Relaxed structures from a DFT study of these cases:
- P in place of one Mo atom 1.2 Å below the Si-terminated hexagonal MoSi2(10-11) surface
- P in place of one Mo atom 1.7 Å below the Si-terminated hexagonal MoSi2(10-11) surface
- P in place of one Mo atom 2.4 Å below the Si-terminated hexagonal MoSi2(10-11) surface
- P in place of one Mo atom 4.6 Å below the Si-terminated hexagonal MoSi2(10-11) surface

They can include metastable forms, forms that only their symmetry keeps from distorting, and reference structures, such as a clean host or a free molecule. Many lattices were held, and may come from another functional. Learned potentials proposed many of the starting structures, and made any amorphous part.

A slab (17 Mo, 1 P and 40 Si atoms), relaxed in rev-vdW-DF2 with the first 18 atoms held:
58
Lattice="8.0505 0 0 -2.6412 8.8361 0 0 0 23.8" pbc="T T F"
Si 4.406 2.539 5.5
Si 6.859 3.272 5.518
Si 3.085 6.957 5.5
Si 5.538 7.69 5.518
Si 1.932 0.578 6.096
Si 0.611 4.996 6.096
Mo 4.406 0.114 6.648
Si 6.879 0.835 6.639
Mo 3.085 4.532 6.648
Si 5.559 5.253 6.639
Mo 0.622 2.592 7.217
Mo -0.699 7.01 7.217
Si 3.085 2.107 7.795
Mo 5.548 2.862 7.786
Si 1.764 6.525 7.795
Mo 4.228 7.28 7.786
Si 0.632 0.189 8.338
Si -0.689 4.607 8.338
Si 5.508 0.483 8.892
Si 1.747 4.17 8.876
Si 4.175 4.892 8.898
Si 0.433 8.596 8.867
Si 7.32 2.196 9.51
Si 5.99 6.595 9.489
Si 4.215 2.447 10.041
Si 2.89 6.861 10.039
Mo 1.72 1.715 10.08
Mo 0.415 6.133 10.067
Mo 5.984 4.215 10.613
Mo 4.666 8.629 10.609
Mo 4.18 0.061 11.176
Mo 2.865 4.442 11.198
Si -0.924 8.118 11.175
Si 0.413 3.717 11.257
Si 5.996 1.781 11.731
Si 4.649 6.205 11.746
Si 2.895 2.101 12.336
Si -0.944 5.776 12.321
Si 0.391 1.33 12.404
Si 1.487 6.515 12.355
Si 4.603 3.829 13.038
Si 3.296 8.206 12.987
Mo -2.282 7.771 13.349
Mo -1.001 3.354 13.379
Si 0.164 8.48 13.48
Si 1.517 4.008 13.711
Mo 3.271 5.853 13.975
Mo 4.717 1.332 14.075
Si 7.358 1.095 14.626
Mo 0.103 6.12 14.57
Si 5.701 5.293 14.788
Si 2.528 2.154 14.864
Si 1.94 7.803 15.184
Si 5.652 3.018 15.701
Si 4.411 7.385 15.653
Si -1.337 7.806 15.786
Si -0.251 3.947 15.873
P 0.971 1.29 16.276

A slab (17 Mo, 1 P and 40 Si atoms), relaxed in rev-vdW-DF2 with the first 18 atoms held:
58
Lattice="8.0505 0 0 -2.6412 8.8361 0 0 0 23.8" pbc="T T F"
Si 4.406 2.539 5.5
Si 6.859 3.272 5.518
Si 3.085 6.957 5.5
Si 5.538 7.69 5.518
Si 1.932 0.578 6.096
Si 0.611 4.996 6.096
Mo 4.406 0.114 6.648
Si 6.879 0.835 6.639
Mo 3.085 4.532 6.648
Si 5.559 5.253 6.639
Mo 0.622 2.592 7.217
Mo -0.699 7.01 7.217
Si 3.085 2.107 7.795
Mo 5.548 2.862 7.786
Si 1.764 6.525 7.795
Mo 4.228 7.28 7.786
Si 0.632 0.189 8.338
Si -0.689 4.607 8.338
Si 5.509 0.47 8.885
Si 1.758 4.17 8.875
Si 4.188 4.903 8.887
Si 0.43 8.592 8.872
Si 7.321 2.18 9.476
Si 5.996 6.595 9.491
Si 4.224 2.431 10.034
Si 2.891 6.867 10.041
Mo 1.746 1.732 10.081
Mo 0.425 6.139 10.092
Mo 5.984 4.207 10.593
Mo 4.675 8.636 10.631
Mo 4.192 0.04 11.201
Si 0.39 3.721 11.175
Mo 2.874 4.498 11.246
Si -0.924 8.117 11.201
Si 5.984 1.789 11.718
Si 4.698 6.217 11.722
Si 0.364 1.37 12.306
Si -0.928 5.768 12.344
Si 2.819 2.103 12.366
Si 1.586 6.437 12.406
Si 4.617 3.852 12.948
Si 3.306 8.212 13.017
Mo -0.992 3.356 13.368
Si 0.208 8.474 13.439
Si 1.528 4.055 13.489
Mo -2.259 7.703 13.454
Mo 4.643 1.417 14.028
Mo 1.382 1.637 14.569
Mo 0.228 6.036 14.61
Si 7.053 1.028 14.69
Si 5.889 5.421 14.799
Si 3.932 6.933 15.157
Si 1.828 8.095 15.319
Si 3.216 3.068 15.377
P 2.521 5.21 15.427
Si -0.878 8.167 15.684
Si 5.719 3.183 15.755
Si 0.043 3.525 15.756

A slab (17 Mo, 1 P and 40 Si atoms), relaxed in rev-vdW-DF2 with the first 18 atoms held:
58
Lattice="8.0505 0 0 -2.6412 8.8361 0 0 0 23.8" pbc="T T F"
Si 4.406 2.539 5.5
Si 6.859 3.272 5.518
Si 3.085 6.957 5.5
Si 5.538 7.69 5.518
Si 1.932 0.578 6.096
Si 0.611 4.996 6.096
Mo 4.406 0.114 6.648
Si 6.879 0.835 6.639
Mo 3.085 4.532 6.648
Si 5.559 5.253 6.639
Mo 0.622 2.592 7.217
Mo -0.699 7.01 7.217
Si 3.085 2.107 7.795
Mo 5.548 2.862 7.786
Si 1.764 6.525 7.795
Mo 4.228 7.28 7.786
Si 0.632 0.189 8.338
Si -0.689 4.607 8.338
Si 5.501 0.482 8.884
Si 1.748 4.168 8.875
Si 4.177 4.902 8.89
Si 0.429 8.592 8.87
Si 7.308 2.185 9.505
Si 5.982 6.595 9.508
Si 2.89 6.855 10.047
Mo 1.728 1.712 10.079
Si 4.201 2.438 10.052
Mo 0.42 6.14 10.078
Mo 5.974 4.209 10.583
Mo 4.65 8.639 10.626
Mo 4.194 0.028 11.175
Si 0.383 3.704 11.226
Mo 2.841 4.484 11.19
Si -0.923 8.117 11.195
Si 5.939 1.794 11.739
Si 4.644 6.181 11.757
Si -0.97 5.75 12.328
Si 0.314 1.371 12.352
Si 2.78 2.11 12.392
Si 1.58 6.41 12.432
Si 3.322 8.232 12.983
Si 4.466 3.903 13.149
Mo 6.988 3.349 13.376
Mo -2.263 7.733 13.367
Si 0.179 8.451 13.451
Si 1.486 4.116 13.56
Mo 4.622 1.379 14.001
Mo 1.37 1.689 14.568
Mo 0.147 6.065 14.564
Si 5.788 5.447 14.829
Si 7.049 0.788 14.867
Si 3.272 3.28 15.27
Si 1.373 8.329 15.56
Si 5.73 3.042 15.748
Si 0.047 3.64 15.717
Si 4.472 7.249 15.725
Si -1.226 8.142 15.746
P 2.286 6.381 16.097

A slab (17 Mo, 1 P and 40 Si atoms), relaxed in rev-vdW-DF2 with the first 18 atoms held:
58
Lattice="8.0505 0 0 -2.6412 8.8361 0 0 0 23.8" pbc="T T F"
Si 4.406 2.539 5.5
Si 6.859 3.272 5.518
Si 3.085 6.957 5.5
Si 5.538 7.69 5.518
Si 1.932 0.578 6.096
Si 0.611 4.996 6.096
Mo 4.406 0.114 6.648
Si 6.879 0.835 6.639
Mo 3.085 4.532 6.648
Si 5.559 5.253 6.639
Mo 0.622 2.592 7.217
Mo -0.699 7.01 7.217
Si 3.085 2.107 7.795
Mo 5.548 2.862 7.786
Si 1.764 6.525 7.795
Mo 4.228 7.28 7.786
Si 0.632 0.189 8.338
Si -0.689 4.607 8.338
Si 5.497 0.479 8.893
Si 1.749 4.172 8.873
Si 4.179 4.905 8.892
Si 0.424 8.59 8.876
Si 7.304 2.182 9.505
Si 5.98 6.602 9.516
Si 4.208 2.431 10.047
Mo 1.729 1.72 10.066
Mo 0.408 6.137 10.065
Si 2.879 6.859 10.052
Mo 5.969 4.2 10.599
Mo 4.658 8.632 10.618
Mo 4.177 0.044 11.19
Si 0.395 3.708 11.223
Mo 2.841 4.485 11.188
Si -0.908 8.121 11.237
Si 4.641 6.184 11.749
Si 5.941 1.778 11.768
Si 0.341 1.369 12.317
Si -0.932 5.779 12.287
Si 2.786 2.07 12.378
Si 1.564 6.434 12.453
Si 4.5 3.819 13.038
Si 3.269 8.179 13.025
Mo 7.033 3.35 13.379
Mo 5.731 7.706 13.387
Si 1.518 4.157 13.57
Si 0.144 8.485 13.608
Mo 4.658 1.376 14.081
Mo 1.4 1.693 14.549
Mo 0.087 6.064 14.537
Si 7.113 0.913 14.637
Si 5.746 5.394 14.572
Si 2.032 7.634 15.121
Si 3.28 3.281 15.188
Si 4.429 7.255 15.743
Si 5.923 2.948 15.792
Si 0.162 3.694 15.751
Si -1.309 8.115 15.809
P 4.499 4.805 16.483

A slab (17 Mo, 1 P and 40 Si atoms), relaxed in rev-vdW-DF2 with the first 18 atoms held:
58
Lattice="8.0505 0 0 -2.6412 8.8361 0 0 0 23.8" pbc="T T F"
Si 4.406 2.539 5.5
Si 6.859 3.272 5.518
Si 3.085 6.957 5.5
Si 5.538 7.69 5.518
Si 1.932 0.578 6.096
Si 0.611 4.996 6.096
Mo 4.406 0.114 6.648
Si 6.879 0.835 6.639
Mo 3.085 4.532 6.648
Si 5.559 5.253 6.639
Mo 0.622 2.592 7.217
Mo -0.699 7.01 7.217
Si 3.085 2.107 7.795
Mo 5.548 2.862 7.786
Si 1.764 6.525 7.795
Mo 4.228 7.28 7.786
Si 0.632 0.189 8.338
Si -0.689 4.607 8.338
Si 5.499 0.477 8.899
Si 1.741 4.174 8.871
Si 4.182 4.884 8.895
Si 0.427 8.594 8.863
Si 7.298 2.175 9.497
Si 5.974 6.612 9.523
Si 2.897 6.861 10.044
Mo 1.72 1.715 10.069
Si 4.217 2.431 10.056
Mo 0.398 6.137 10.054
Mo 4.658 8.632 10.646
Mo 5.971 4.206 10.67
Mo 4.198 0.023 11.158
Si 0.361 3.687 11.2
Mo 2.829 4.455 11.164
Si -0.921 8.134 11.209
Si 4.64 6.15 11.784
Si 5.954 1.836 11.863
Si -0.951 5.774 12.323
Si 0.361 1.403 12.363
Si 2.851 2.109 12.356
Si 1.517 6.497 12.362
Si 3.31 8.235 12.989
Si 4.86 3.802 13.052
Si 1.558 4.036 13.448
Mo -2.288 7.754 13.393
Si 0.179 8.436 13.466
Mo 4.581 1.283 13.976
Mo 3.332 5.784 14.007
Mo 1.494 1.616 14.53
Mo 0.167 5.996 14.527
Si 7.1 0.969 14.786
P 6.51 3.937 14.879
Si 3.404 3.302 15.149
Si 5.63 5.95 15.119
Si 1.95 7.736 15.109
Si 0.621 3.683 15.615
Si -1.036 8.059 15.752
Si 4.345 7.673 15.948
Si 5.417 2.38 16.297

A slab (17 Mo, 1 P and 40 Si atoms), relaxed in rev-vdW-DF2 with the first 18 atoms held:
58
Lattice="8.0505 0 0 -2.6412 8.8361 0 0 0 23.8" pbc="T T F"
Si 4.406 2.539 5.5
Si 6.859 3.272 5.518
Si 3.085 6.957 5.5
Si 5.538 7.69 5.518
Si 1.932 0.578 6.096
Si 0.611 4.996 6.096
Mo 4.406 0.114 6.648
Si 6.879 0.835 6.639
Mo 3.085 4.532 6.648
Si 5.559 5.253 6.639
Mo 0.622 2.592 7.217
Mo -0.699 7.01 7.217
Si 3.085 2.107 7.795
Mo 5.548 2.862 7.786
Si 1.764 6.525 7.795
Mo 4.228 7.28 7.786
Si 0.632 0.189 8.338
Si -0.689 4.607 8.338
Si 5.498 0.479 8.901
Si 1.741 4.171 8.873
Si 4.182 4.887 8.891
Si 0.426 8.593 8.873
Si 7.303 2.175 9.49
Si 5.992 6.619 9.51
Si 2.89 6.864 10.038
Mo 1.722 1.711 10.074
Si 4.217 2.426 10.055
Mo 0.409 6.142 10.061
Mo 4.659 8.624 10.64
Mo 5.969 4.207 10.656
Mo 4.198 0.05 11.185
Si 0.368 3.68 11.205
Mo 2.841 4.46 11.171
Si -0.906 8.129 11.24
Si 4.658 6.179 11.726
Si 5.972 1.843 11.874
Si -0.947 5.745 12.332
Si 0.348 1.377 12.355
Si 2.817 2.077 12.372
Si 1.494 6.509 12.372
Si 4.681 3.775 12.919
Si 3.292 8.233 12.975
Mo -2.299 7.714 13.397
Si 1.465 4.058 13.489
Si 0.179 8.475 13.555
Mo 4.656 1.399 14.042
Mo 3.361 5.759 13.962
Mo 1.423 1.642 14.538
Mo 0.166 6.041 14.526
Si 7.115 0.826 14.735
Si 5.845 5.33 14.732
Si 3.173 3.329 15.164
Si 1.991 7.718 15.172
Si 0.032 3.591 15.436
P 5.76 3.005 15.576
Si 4.511 7.414 15.784
Si -1.165 8.039 15.78
Si 4.36 4.856 16.627

A slab (17 Mo, 1 P and 40 Si atoms), relaxed in rev-vdW-DF2 with the first 18 atoms held:
58
Lattice="8.0505 0 0 -2.6412 8.8361 0 0 0 23.8" pbc="T T F"
Si 4.406 2.539 5.5
Si 6.859 3.272 5.518
Si 3.085 6.957 5.5
Si 5.538 7.69 5.518
Si 1.932 0.578 6.096
Si 0.611 4.996 6.096
Mo 4.406 0.114 6.648
Si 6.879 0.835 6.639
Mo 3.085 4.532 6.648
Si 5.559 5.253 6.639
Mo 0.622 2.592 7.217
Mo -0.699 7.01 7.217
Si 3.085 2.107 7.795
Mo 5.548 2.862 7.786
Si 1.764 6.525 7.795
Mo 4.228 7.28 7.786
Si 0.632 0.189 8.338
Si -0.689 4.607 8.338
Si 5.498 0.451 8.904
Si 4.166 4.933 8.889
Si 0.428 8.599 8.872
Si 1.769 4.141 8.982
Si 7.3 2.177 9.52
Si 6 6.602 9.493
Si 4.213 2.385 9.998
Si 2.861 6.801 10.023
Mo 1.724 1.723 10.058
Mo 0.378 6.122 10.118
Mo 4.645 8.613 10.634
Mo 5.903 4.185 10.655
Mo 4.17 0.054 11.21
Si 0.42 3.778 11.161
Si -0.924 8.101 11.257
Si 5.977 1.784 11.787
P 3.359 4.287 11.807
Si 4.69 6.258 11.757
Si 0.388 1.342 12.335
Si 2.849 1.999 12.439
Si -0.97 5.719 12.406
Si 1.449 6.54 12.418
Si 3.29 8.223 13.038
Mo -0.866 3.306 13.392
Si 4.811 3.774 13.449
Mo -2.3 7.729 13.436
Si 0.198 8.456 13.587
Si 1.489 4.058 13.815
Mo 3.328 5.764 14.015
Mo 4.689 1.329 14.152
Mo 1.49 1.635 14.582
Mo 0.152 6.08 14.617
Si 7.155 0.867 14.793
Si 5.806 5.497 15.083
Si 1.992 7.751 15.233
Si 3.296 3.283 15.346
Si 5.896 3.068 15.794
Si 0.152 3.63 15.849
Si 4.482 7.432 15.833
Si -1.159 8.033 15.808

A slab (17 Mo, 1 P and 40 Si atoms), relaxed in rev-vdW-DF2 with the first 18 atoms held:
58
Lattice="8.0505 0 0 -2.6412 8.8361 0 0 0 23.8" pbc="T T F"
Si 4.406 2.539 5.5
Si 6.859 3.272 5.518
Si 3.085 6.957 5.5
Si 5.538 7.69 5.518
Si 1.932 0.578 6.096
Si 0.611 4.996 6.096
Mo 4.406 0.114 6.648
Si 6.879 0.835 6.639
Mo 3.085 4.532 6.648
Si 5.559 5.253 6.639
Mo 0.622 2.592 7.217
Mo -0.699 7.01 7.217
Si 3.085 2.107 7.795
Mo 5.548 2.862 7.786
Si 1.764 6.525 7.795
Mo 4.228 7.28 7.786
Si 0.632 0.189 8.338
Si -0.689 4.607 8.338
Si 5.474 0.493 8.901
Si 1.747 4.12 8.924
Si 4.199 4.921 8.896
Si 0.423 8.611 8.852
Si 7.288 2.166 9.481
Si 6.03 6.612 9.489
Si 4.167 2.497 10.047
Si 2.887 6.915 9.994
Mo 1.719 1.744 10.057
Mo 0.445 6.106 10.153
Mo 5.957 4.219 10.623
Mo 4.657 8.642 10.618
Mo 4.14 0.054 11.175
Si 0.352 3.685 11.205
Si -0.945 8.129 11.257
Si 5.932 1.806 11.721
P 2.383 4.877 11.666
Si 4.622 6.184 11.717
Si 0.309 1.371 12.339
Si 2.757 2.061 12.358
Si -1.029 5.779 12.389
Si 1.301 6.762 12.532
Si 4.624 3.891 12.907
Si 3.267 8.301 13.013
Mo 7.02 3.343 13.383
Mo 5.682 7.776 13.388
Si 0.072 8.58 13.663
Si 1.337 4.125 13.759
Mo 3.255 5.825 13.936
Mo 4.591 1.433 13.999
Mo 1.379 1.712 14.559
Mo 0.047 6.15 14.621
Si 7.037 0.971 14.786
Si 5.689 5.383 14.843
Si 3.269 3.388 15.104
Si 1.934 7.843 15.219
Si 5.741 3.083 15.737
Si 4.401 7.44 15.746
Si 0.013 3.656 15.832
Si -1.32 8.105 15.805
